Relaxed structures: Pnna SnWO4(100) on I-42m Zr3GeO8(101)

1 cell of SnWO4(100) on 2 of Zr3GeO8(101), with [001] along [010]; the film is strained by +0.6% and −0.6% in the plane and +0.3% along its normal. The learned potential PET-MAD placed the film on the substrate, for up to three pairs of terminations. DFT then relaxed up to 6 Å on each side of the interface, with the rest of the substrate held and the rest of the film rigid, and the same atoms of each slab alone.

The strained slab of Pnna SnWO4(100) alone (64 O, 16 Sn and 16 W atoms), relaxed in r2SCAN+rVV10:
96
Lattice="5.0088 0 0 0 11.5923 0 0 0 35.84" pbc="T T F"
O 0.792 7.441 6.656
O 1.25 2.549 7.131
O 4.407 9.913 7.144
Sn 2.231 4.556 7.183
O 3.748 3.278 7.857
W 0.245 8.514 7.879
Sn 3.056 11.23 8.219
W 0.238 2.644 8.596
O 1.694 9.146 8.812
O 4.732 0.883 8.857
O 1.056 4.401 8.934
O 4.112 7.607 8.918
O 3.731 10.092 9.955
O 1.714 2.137 10.059
O 1.964 6.842 10.103
O 4.246 3.108 10.406
W 2.81 8.385 10.449
Sn 0.467 5.465 10.81
Sn 0.184 11.308 11.032
W 2.83 2.616 11.393
O 4.072 7.881 11.622
O 1.622 9.064 11.63
O 2.09 4.309 11.714
O 3.519 0.871 11.764
O 1.083 6.749 12.872
O 4.569 10.111 12.868
O 1.574 2.086 13.016
O 4.083 3.186 13.011
W 0.322 8.427 13.235
Sn 2.679 5.527 13.709
Sn 2.97 11.319 13.719
W 0.318 2.632 14.193
O 4.077 7.883 14.414
O 1.569 8.98 14.417
O 4.563 0.955 14.554
O 1.083 4.313 14.563
O 2.065 6.747 15.662
O 3.583 10.111 15.661
O 1.571 2.083 15.806
O 4.072 3.182 15.802
W 2.823 8.427 16.026
Sn 0.469 5.528 16.498
Sn 0.172 11.321 16.509
W 2.825 2.63 16.983
O 4.075 7.88 17.204
O 1.574 8.977 17.207
O 3.589 0.953 17.347
O 2.062 4.312 17.353
O 4.569 10.111 18.45
O 1.083 6.749 18.454
O 1.574 2.086 18.598
O 4.083 3.186 18.592
W 0.322 8.427 18.817
Sn 2.679 5.527 19.291
Sn 2.97 11.319 19.301
W 0.318 2.632 19.775
O 4.077 7.883 19.995
O 1.569 8.98 19.999
O 4.563 0.955 20.136
O 1.083 4.313 20.145
O 2.065 6.747 21.244
O 3.583 10.111 21.243
O 1.571 2.083 21.388
O 4.072 3.182 21.384
W 2.823 8.427 21.608
Sn 0.469 5.528 22.08
Sn 0.172 11.321 22.09
W 2.825 2.63 22.565
O 4.075 7.88 22.786
O 1.574 8.977 22.789
O 3.589 0.953 22.929
O 2.062 4.312 22.934
O 4.641 10.179 24.047
O 1.073 6.749 24.065
O 1.528 2.039 24.202
O 4.071 3.176 24.202
W 0.306 8.432 24.426
Sn 2.972 11.287 24.849
Sn 2.666 5.591 24.948
W 0.32 2.667 25.37
O 3.916 7.895 25.378
O 1.436 8.919 25.738
O 1.114 4.264 25.769
O 4.437 0.984 25.872
O 2.015 6.65 26.847
O 3.493 10.124 26.892
O 1.485 1.907 26.991
O 4.062 3.432 26.953
W 2.846 8.388 27.272
Sn 0.107 11.35 27.614
W 2.91 2.486 27.958
Sn 0.497 5.847 28.003
O 4.324 7.628 27.971
O 1.865 8.688 28.645
O 3.733 1.071 28.682
O 2.35 3.557 29.182

The interface (8 Ge, 128 O, 16 Sn, 16 W and 24 Zr atoms), relaxed in r2SCAN+rVV10:
192
Lattice="5.0088 0 0 0 11.5923 0 0 0 56" pbc="T T F"
O 1.061 2.664 7.262
O 3.565 8.46 7.262
Ge 2.06 3.693 8.199
Ge 4.564 9.489 8.199
O 1.581 5.371 8.385
O 4.086 11.168 8.385
O 1.59 0.328 8.468
O 4.095 6.124 8.468
Zr 0.092 1.469 8.802
O 3.669 3.428 8.822
Zr 2.596 7.265 8.802
O 1.165 9.224 8.822
O 1.115 3.191 9.771
O 3.619 8.987 9.771
Zr 4.99 5.171 9.931
Zr 2.485 10.967 9.931
O 3.522 1.213 10.228
O 1.017 7.009 10.228
O 1.047 0.801 10.904
O 3.552 6.597 10.904
Zr 2.562 2.693 11.201
Zr 0.058 8.489 11.201
O 4.063 4.005 11.546
O 1.558 9.801 11.546
O 1.45 4.852 11.745
O 3.954 10.649 11.745
Ge 4.995 0.372 12.264
Ge 2.491 6.168 12.264
O 3.94 1.693 12.829
O 1.435 7.489 12.829
O 1.519 2.541 12.921
O 4.023 8.337 12.921
Zr 0 3.825 13.399
Zr 2.504 9.621 13.399
O 1.069 0.003 13.639
O 3.573 5.799 13.639
O 0.986 5.339 14.358
O 3.49 11.135 14.358
Zr 2.504 1.468 14.528
Zr 0 7.264 14.528
O 3.49 3.392 14.699
O 0.986 9.188 14.699
O 1.069 2.933 15.418
O 3.573 8.729 15.418
Zr 2.504 4.907 15.658
Zr 0 10.703 15.658
O 1.519 0.395 16.135
O 4.023 6.191 16.135
O 3.94 1.243 16.228
O 1.435 7.039 16.228
Ge 0 2.55 16.787
Ge 2.504 8.346 16.787
O 3.94 3.857 17.346
O 1.435 9.653 17.346
O 1.519 4.705 17.439
O 4.023 10.501 17.439
Zr 2.504 0.193 17.916
Zr 0 5.989 17.916
O 1.069 2.167 18.156
O 3.573 7.963 18.156
O 3.49 1.707 18.875
O 0.986 7.503 18.875
Zr 2.504 3.632 19.046
Zr 0 9.428 19.046
O 3.49 5.556 19.216
O 0.986 11.353 19.216
O 1.013 5.051 19.864
O 3.61 10.945 20.017
Zr 4.997 1.267 20.195
Zr 2.563 7.104 20.171
O 1.501 2.569 20.622
O 3.922 3.37 20.729
O 4.066 8.371 20.683
O 1.463 9.26 20.836
Ge 4.927 4.754 21.216
Ge 2.512 10.585 21.369
O 3.702 5.917 21.715
O 1.441 0.327 21.836
O 1.299 6.821 21.797
O 4.026 1.164 22.107
Zr 2.459 2.473 22.39
O 0.981 4.279 22.575
Zr 0.14 8.368 22.555
O 3.597 10.129 22.729
Zr 2.297 5.941 23.386
O 3.472 3.972 23.463
O 1.062 9.99 23.543
Zr 4.943 0.175 23.682
O 3.673 7.592 23.692
O 1.277 1.897 23.912
O 1.273 7.544 24.217
Zr 0.018 3.474 24.608
Zr 2.612 9.12 24.637
O 4.074 1.609 24.916
O 1.456 4.895 24.992
O 3.923 10.684 25.257
O 1.369 9.792 26.234
O 3.989 4.083 26.346
O 3.761 8.264 26.338
Sn 2.981 0.726 26.569
Sn 2.355 5.648 26.87
W 4.874 9.393 27.156
O 1.341 3.847 27.474
O 4.473 1.843 27.754
O 3.987 10.739 27.918
W 4.693 3.594 28.104
O 3.803 5.184 28.543
O 0.553 8.511 28.553
O 2.905 7.787 29.413
O 1.369 10.791 29.528
O 3.11 2.959 29.668
O 0.529 3.748 29.891
W 1.942 9.157 30.091
Sn 4.758 0.372 30.411
Sn 4.249 6.309 30.363
W 1.985 3.368 30.952
O 3.297 9.821 31.135
O 2.622 5.12 31.237
O 1.296 1.624 31.326
O 0.825 8.536 31.316
O 3.671 7.54 32.423
O 0.185 10.903 32.427
O 3.185 2.873 32.565
O 0.677 3.973 32.571
W 4.433 9.224 32.79
Sn 1.782 0.532 33.264
Sn 2.072 6.332 33.274
W 4.43 3.427 33.748
O 0.671 8.671 33.972
O 3.18 9.769 33.968
O 0.185 1.746 34.118
O 3.665 5.104 34.109
O 2.685 7.54 35.216
O 1.167 10.905 35.217
O 3.174 2.877 35.357
O 0.673 3.976 35.361
W 1.925 9.224 35.581
Sn 4.58 0.531 36.053
Sn 4.284 6.331 36.063
W 1.927 3.429 36.538
O 0.676 8.674 36.762
O 3.178 9.771 36.759
O 1.164 1.747 36.907
O 2.692 5.106 36.902
O 3.671 7.54 38.004
O 0.185 10.903 38.009
O 3.185 2.873 38.147
O 0.677 3.973 38.153
W 4.433 9.224 38.372
Sn 1.782 0.532 38.846
Sn 2.072 6.332 38.855
W 4.43 3.427 39.33
O 0.671 8.671 39.554
O 3.18 9.769 39.55
O 0.185 1.746 39.7
O 3.665 5.104 39.691
O 2.685 7.54 40.797
O 1.167 10.905 40.798
O 3.174 2.877 40.938
O 0.673 3.976 40.943
W 1.925 9.224 41.163
Sn 4.58 0.531 41.635
Sn 4.284 6.331 41.645
W 1.927 3.429 42.12
O 0.676 8.674 42.343
O 3.178 9.771 42.341
O 1.164 1.747 42.489
O 2.692 5.106 42.484
O 3.744 7.472 43.601
O 0.176 10.902 43.62
O 3.174 2.882 43.757
O 0.631 4.02 43.757
W 4.417 9.219 43.98
Sn 2.074 6.364 44.404
Sn 1.768 0.468 44.503
W 4.431 3.392 44.925
O 3.018 9.756 44.932
O 0.216 1.795 45.323
O 0.538 8.732 45.292
O 3.54 5.075 45.427
O 2.596 7.528 46.447
O 1.117 11.001 46.402
O 3.164 2.627 46.508
O 0.588 4.152 46.546
W 1.949 9.263 46.826
Sn 4.218 6.301 47.169
W 2.013 3.573 47.512
O 3.426 10.023 47.526
Sn 4.609 0.212 47.558
O 2.836 4.988 48.237
O 0.968 8.963 48.2
O 1.453 2.502 48.737

The interface (8 Ge, 128 O, 16 Sn, 16 W and 24 Zr atoms), relaxed in r2SCAN+rVV10:
192
Lattice="5.0088 0 0 0 11.5923 0 0 0 56" pbc="T T F"
O 3.509 4.927 7.459
O 1.005 10.723 7.459
Zr 2.336 0.657 8.046
O 4.05 1.69 8.016
Zr 4.84 6.453 8.046
O 1.545 7.486 8.016
O 1.604 2.637 8.23
O 4.109 8.433 8.23
Ge 2.518 4.108 8.663
Ge 0.013 9.904 8.663
O 1.154 5.179 9.177
O 3.659 10.975 9.177
O 1.376 0.505 9.733
O 3.88 6.301 9.733
Zr 4.896 1.923 9.797
Zr 2.392 7.719 9.797
O 3.584 3.72 10.068
O 1.079 9.516 10.068
O 0.989 3.226 10.956
O 3.494 9.022 10.956
O 3.561 1.243 11.2
Zr 4.998 5.121 11.178
O 1.056 7.04 11.2
Zr 2.494 10.917 11.178
O 1.225 0.784 12.187
O 3.729 6.58 12.187
Zr 2.47 2.7 12.265
Zr 4.975 8.496 12.265
O 4.023 4.027 12.742
O 1.519 9.823 12.742
O 1.435 4.875 12.835
O 3.94 10.671 12.835
Ge 0 0.386 13.394
Ge 2.504 6.182 13.394
O 3.94 1.693 13.953
O 1.519 2.541 14.046
O 1.435 7.489 13.953
O 4.023 8.337 14.046
Zr 0 3.825 14.523
Zr 2.504 9.621 14.523
O 1.069 0.003 14.763
O 3.573 5.799 14.763
O 0.986 5.339 15.482
O 3.49 11.135 15.482
Zr 2.504 1.468 15.652
Zr 0 7.264 15.652
O 3.49 3.392 15.823
O 0.986 9.188 15.823
O 1.069 2.933 16.542
O 3.573 8.729 16.542
Zr 2.504 4.907 16.782
Zr 0 10.703 16.782
O 1.519 0.395 17.259
O 4.023 6.191 17.259
O 3.94 1.243 17.352
O 1.435 7.039 17.352
Ge 0 2.55 17.911
Ge 2.504 8.346 17.911
O 3.94 3.857 18.47
O 1.435 9.653 18.47
O 1.519 4.705 18.563
O 4.023 10.501 18.563
Zr 2.504 0.193 19.04
Zr 0 5.989 19.04
O 1.069 2.167 19.28
O 3.573 7.963 19.28
O 3.501 1.708 20.024
O 0.987 7.492 19.992
Zr 0.011 9.428 20.144
Zr 2.502 3.62 20.178
O 3.471 5.555 20.323
O 0.98 11.367 20.315
O 3.619 10.914 21.041
O 1.062 5.096 21.064
Zr 0.005 1.288 21.347
Zr 2.473 7.045 21.313
O 3.999 8.347 21.74
O 1.535 2.543 21.814
O 1.455 9.161 21.833
O 3.933 3.405 21.913
Ge 0.017 4.694 22.443
Ge 2.574 10.415 22.36
O 1.509 0.138 22.853
O 3.908 5.986 22.929
O 1.457 6.861 23.151
O 4.131 1.186 23.282
Zr 4.91 8.165 23.56
Zr 2.521 2.512 23.671
O 3.717 10.092 23.665
O 1.12 4.285 23.753
Zr 0.229 11.366 24.445
Zr 2.499 5.743 24.598
O 3.381 3.949 24.741
O 0.996 9.479 24.656
O 3.539 7.573 24.898
O 1.609 1.418 25.169
O 1.479 6.43 26.299
Sn 2.926 9.108 26.379
O 0.004 11.535 26.395
O 0.115 2.971 26.874
W 0.912 1.426 27.123
O 4.152 7.45 27.279
O 2.569 1.734 27.832
Sn 3.468 4.057 27.8
W 0.688 6.928 27.909
O 1.58 8.582 28.026
O 0.201 5.214 28.437
O 0.14 0.939 28.666
O 2.784 11.144 29.266
O 2.332 6.482 29.411
O 4.014 3.007 29.556
W 3.432 1.147 29.822
O 4.871 7.495 29.757
Sn 1.194 9.873 30.03
Sn 0.757 4.081 30.402
W 3.436 6.986 30.732
O 2.012 1.696 30.83
O 2.686 8.692 31.026
O 4.478 0.603 31.145
O 4.15 5.282 31.162
O 0.152 2.89 32.22
O 1.674 11.12 32.224
O 2.166 6.458 32.368
O 4.674 7.557 32.362
W 0.913 1.206 32.587
Sn 3.561 4.098 33.071
Sn 3.271 9.899 33.061
W 0.91 7.003 33.545
O 4.668 0.662 33.765
O 2.16 1.759 33.769
O 0.145 5.326 33.906
O 1.674 8.684 33.915
O 4.174 2.89 35.013
O 2.656 11.118 35.014
O 2.162 6.454 35.158
O 4.663 7.553 35.153
W 3.414 1.206 35.378
Sn 1.06 9.899 35.85
Sn 0.764 4.1 35.86
W 3.416 7.002 36.335
O 4.667 0.659 36.556
O 2.165 1.756 36.559
O 4.181 5.325 36.699
O 2.653 8.683 36.704
O 0.152 2.89 37.801
O 1.674 11.12 37.805
O 2.166 6.458 37.95
O 4.674 7.557 37.944
W 0.913 1.206 38.169
Sn 3.271 9.899 38.642
Sn 3.561 4.098 38.652
W 0.91 7.003 39.127
O 4.668 0.662 39.347
O 2.16 1.759 39.351
O 0.145 5.326 39.488
O 1.674 8.684 39.496
O 4.174 2.89 40.594
O 2.656 11.118 40.595
O 2.162 6.454 40.74
O 4.663 7.553 40.735
W 3.414 1.206 40.96
Sn 0.764 4.1 41.442
Sn 1.06 9.899 41.432
W 3.416 7.002 41.917
O 4.667 0.659 42.138
O 2.165 1.756 42.14
O 4.181 5.325 42.28
O 2.653 8.683 42.286
O 0.224 2.958 43.398
O 1.665 11.12 43.417
O 2.12 6.41 43.554
O 4.663 7.548 43.554
W 0.897 1.211 43.777
Sn 3.563 4.066 44.201
Sn 3.257 9.962 44.3
O 4.507 0.674 44.729
W 0.912 7.039 44.721
O 2.027 1.699 45.089
O 1.705 8.635 45.12
O 0.02 5.355 45.224
O 4.085 2.903 46.244
O 2.606 11.021 46.199
O 2.077 6.279 46.343
O 4.653 7.804 46.305
W 3.438 1.167 46.623
Sn 0.699 4.129 46.966
O 4.915 0.407 47.323
W 3.502 6.857 47.309
Sn 1.089 10.218 47.355
O 2.457 1.467 47.996
O 4.325 5.442 48.034
O 2.942 7.929 48.534
